Relaxed surfaces of BaNi2B2 (Cmcm)

Miller indices refer to the conventional cell with roughly a = 6.1 Å, b = 4.8 Å, c = 10.8 Å. A slab's termination, or an adsorbate's site, needn't be the most stable one. Unless it was free, the lattice is the bulk crystal's, which may come from another functional.

A (001) slab with Ba beyond the crystal's formula (4 B, 3 Ba and 4 Ni atoms), relaxed in PBEsol:
11
Lattice="3.8758 0 0 -0.9801 3.7499 0 0 0 26.6362" pbc="T T F"
Ba 1.012 1.311 8.012
B 2.39 3.095 10.358
Ni 2.437 1.104 10.608
Ni 0.452 2.637 10.608
B 0.502 0.65 10.866
Ba 1.904 2.465 13.318
B 0.502 0.65 15.77
Ni 2.437 1.104 16.028
Ni 0.452 2.637 16.028
B 2.39 3.095 16.278
Ba 1.012 1.311 18.624

A (001) slab with Ba6 beyond the crystal's formula (8 B, 10 Ba and 8 Ni atoms), relaxed in PBEsol:
26
Lattice="3.8758 0 0 1.9156 7.4997 0 0 0 37.4724" pbc="T T F"
Ba 3.984 0.644 9.656
Ba 3.769 4.439 9.655
Ba 1.943 2.547 13.338
Ba 4.877 6.298 13.38
B 0.604 0.775 15.797
B 3.5 4.525 15.795
Ni 2.54 1.229 16.021
Ni 4.429 2.762 16.021
Ni 1.559 4.979 16.028
Ni 3.449 6.512 16.03
B 2.486 3.212 16.249
B 5.383 6.965 16.27
Ba 1.113 1.421 18.736
Ba 3.997 5.169 18.736
B 2.487 3.211 21.224
B 5.383 6.964 21.203
Ni 1.559 4.978 21.444
Ni 3.45 6.512 21.443
Ni 2.541 1.228 21.451
Ni 4.429 2.762 21.452
B 0.604 0.775 21.675
B 3.5 4.525 21.678
Ba 1.943 2.546 24.134
Ba 4.879 6.297 24.092
Ba 3.982 0.644 27.816
Ba 3.77 4.439 27.817

A (001) slab with Ba6Ni2 beyond the crystal's formula (8 B, 10 Ba and 10 Ni atoms), relaxed in PBEsol:
28
Lattice="4.7378 0 0 0 6.1353 0 0 0 37.4724" pbc="T T F"
Ba 3.377 4.618 9.285
Ba 1.01 1.605 10.033
Ni 1.019 5.008 11.09
Ba 3.41 5.767 13.19
Ba 1.032 2.787 13.46
B 3.441 2.768 15.814
B 1.078 5.833 15.793
Ni 2.615 0.951 15.999
Ni 0.245 1.515 16.031
Ni 0.245 4.021 16.035
Ni 2.614 4.584 16.009
B 4.148 5.835 16.205
B 1.79 2.768 16.296
Ba 4.263 2.772 18.736
Ba 1.898 5.852 18.736
B 1.79 2.768 21.177
B 4.148 5.835 21.268
Ni 0.245 1.515 21.441
Ni 0.245 4.021 21.437
Ni 2.615 0.951 21.474
Ni 2.614 4.584 21.464
B 3.441 2.768 21.659
B 1.078 5.833 21.679
Ba 1.032 2.787 24.013
Ba 3.41 5.767 24.282
Ni 1.019 5.008 26.383
Ba 1.01 1.605 27.439
Ba 3.377 4.618 28.187

A (001) slab (8 B, 4 Ba and 8 Ni atoms), relaxed in PBEsol:
20
Lattice="4.7378 0 0 0 6.1353 0 0 0 26.6362" pbc="T T F"
Ba 3.258 0 8.199
B 3.184 3.068 10.347
B 0.804 0 10.475
Ni 4.715 1.819 10.536
Ni 4.715 4.316 10.536
Ni 2.345 1.252 10.626
B 1.498 3.068 10.624
Ni 2.345 4.883 10.626
B 3.893 0 10.945
Ba 4.037 3.068 13.236
Ba 1.668 0 13.4
B 1.524 3.068 15.691
B 3.867 0 16.012
Ni 4.714 1.815 16.011
Ni 4.714 4.32 16.011
Ni 2.346 1.249 16.1
Ni 2.346 4.886 16.1
B 3.173 3.068 16.161
B 0.815 0 16.289
Ba 0.889 3.068 18.438
